Relaxed structures from a DFT study of these cases:
- Ru in place of one Sc atom in the top plane of the Sc-terminated ScSi(010) surface; axes c < a < b
- Ru in place of one Sc atom 2.6 Å below the Sc-terminated ScSi(010) surface; axes c < a < b
- Ru in place of one Sc atom 4.8 Å below the Sc-terminated ScSi(010) surface; axes c < a < b

They can include metastable forms, forms that only their symmetry keeps from distorting, and reference structures, such as a clean host or a free molecule. Many lattices were held, and may come from another functional. Learned potentials proposed many of the starting structures, and made any amorphous part.

A slab (1 Ru, 23 Sc and 24 Si atoms), relaxed in rev-vdW-DF2 with the first 16 atoms held:
48
Lattice="7.9506 0 0 -3.9753 7.3165 0 0 0 26.1" pbc="T T F"
Sc 1.988 2.744 5.5
Sc 5.963 2.744 5.5
Sc -1.988 6.402 5.5
Sc 1.988 6.402 5.5
Si 0 0.915 6.062
Si 3.975 0.915 6.062
Si 0 4.573 6.062
Si 3.975 4.573 6.062
Si 0 2.744 7.682
Si 3.975 2.744 7.682
Si 0 6.402 7.682
Si 3.975 6.402 7.682
Sc 1.988 0.915 8.244
Sc 5.963 0.915 8.244
Sc -1.988 4.573 8.244
Sc 1.988 4.573 8.244
Sc -0.003 2.744 10.43
Sc 3.975 2.744 10.43
Sc 0 6.4 10.43
Sc 3.973 6.4 10.43
Si 1.986 0.914 10.988
Si 5.961 0.914 11.004
Si -1.989 4.569 10.995
Si 1.986 4.575 10.995
Si 1.986 2.745 12.591
Si 5.961 2.747 12.624
Si -1.989 6.399 12.591
Si 1.986 6.398 12.624
Sc 0.001 0.914 13.17
Sc 3.971 0.914 13.17
Sc -0.001 4.572 13.185
Sc 3.974 4.572 13.185
Sc 1.986 2.777 15.333
Sc -1.989 6.367 15.333
Sc 5.961 2.738 15.395
Sc 1.986 6.407 15.395
Si 0.004 0.914 15.891
Si 3.967 0.913 15.892
Si -0.002 4.572 15.997
Si 3.973 4.572 15.997
Ru 1.985 0.909 17.468
Si 0.087 2.694 17.644
Si 3.886 2.693 17.643
Si -0.089 6.45 17.644
Si 4.062 6.449 17.644
Sc 5.963 0.914 17.988
Sc -1.989 4.499 18.059
Sc 1.986 4.645 18.059

A slab (1 Ru, 23 Sc and 24 Si atoms), relaxed in rev-vdW-DF2 with the first 16 atoms held:
48
Lattice="7.9506 0 0 -3.9753 7.3165 0 0 0 26.1" pbc="T T F"
Sc 1.988 2.744 5.5
Sc 5.963 2.744 5.5
Sc -1.988 6.402 5.5
Sc 1.988 6.402 5.5
Si 0 0.915 6.062
Si 3.975 0.915 6.062
Si 0 4.573 6.062
Si 3.975 4.573 6.062
Si 0 2.744 7.682
Si 3.975 2.744 7.682
Si 0 6.402 7.682
Si 3.975 6.402 7.682
Sc 1.988 0.915 8.244
Sc 5.963 0.915 8.244
Sc -1.988 4.573 8.244
Sc 1.988 4.573 8.244
Sc -0.003 2.744 10.444
Sc 3.975 2.744 10.434
Sc -0.002 6.398 10.419
Sc 3.973 6.406 10.419
Si 1.987 0.925 11.017
Si 5.96 0.92 10.977
Si -1.99 4.569 10.977
Si 1.987 4.563 11.015
Si 5.961 2.745 12.588
Si -1.99 6.389 12.58
Si 1.985 6.415 12.579
Si 2.002 2.744 12.694
Sc 3.95 0.916 13.148
Sc 3.949 4.572 13.147
Sc 0.011 0.926 13.173
Sc 0.011 4.561 13.173
Ru 2.319 2.742 15.184
Sc 5.849 2.745 15.324
Sc -2.042 6.328 15.319
Sc 1.933 6.477 15.318
Si 3.865 0.914 15.836
Si 3.864 4.574 15.837
Si 0.057 1.045 15.892
Si 0.056 4.445 15.893
Si 3.856 2.745 17.446
Si -0.09 6.385 17.538
Si 3.886 6.421 17.539
Si -0.087 2.745 17.683
Sc 1.923 0.93 17.907
Sc 5.852 0.949 17.937
Sc -2.098 4.541 17.937
Sc 1.923 4.56 17.907

A slab (1 Ru, 23 Sc and 24 Si atoms), relaxed in rev-vdW-DF2 with the first 16 atoms held:
48
Lattice="7.9506 0 0 -3.9753 7.3165 0 0 0 26.1" pbc="T T F"
Sc 1.988 2.744 5.5
Sc 5.963 2.744 5.5
Sc -1.988 6.402 5.5
Sc 1.988 6.402 5.5
Si 0 0.915 6.062
Si 3.975 0.915 6.062
Si 0 4.573 6.062
Si 3.975 4.573 6.062
Si 0 2.744 7.682
Si 3.975 2.744 7.682
Si 0 6.402 7.682
Si 3.975 6.402 7.682
Sc 1.988 0.915 8.244
Sc 5.963 0.915 8.244
Sc -1.988 4.573 8.244
Sc 1.988 4.573 8.244
Sc -0.001 2.734 10.418
Sc 3.974 2.773 10.436
Sc -0.001 6.413 10.418
Sc 3.974 6.374 10.437
Si 1.986 0.915 11.001
Si 5.961 0.915 11.001
Si -1.95 4.574 10.981
Si 1.946 4.574 10.983
Si 1.895 2.786 12.597
Si 6.055 2.789 12.597
Si -1.895 6.358 12.597
Si 1.896 6.361 12.598
Ru 0.012 4.572 13.094
Sc 3.971 4.573 13.131
Sc -0.001 0.82 13.164
Sc 3.974 1.012 13.164
Sc 1.966 2.74 15.303
Sc 5.983 2.74 15.303
Sc -1.968 6.407 15.303
Sc 1.966 6.407 15.304
Si 0 4.574 15.659
Si 0 0.901 15.886
Si 3.974 0.929 15.885
Si 3.974 4.573 15.857
Si -0.001 2.767 17.474
Si 3.975 2.754 17.547
Si 0 6.381 17.474
Si 3.975 6.394 17.547
Sc 1.987 0.916 17.941
Sc 5.962 0.916 17.941
Sc -1.958 4.574 17.871
Sc 1.956 4.574 17.871
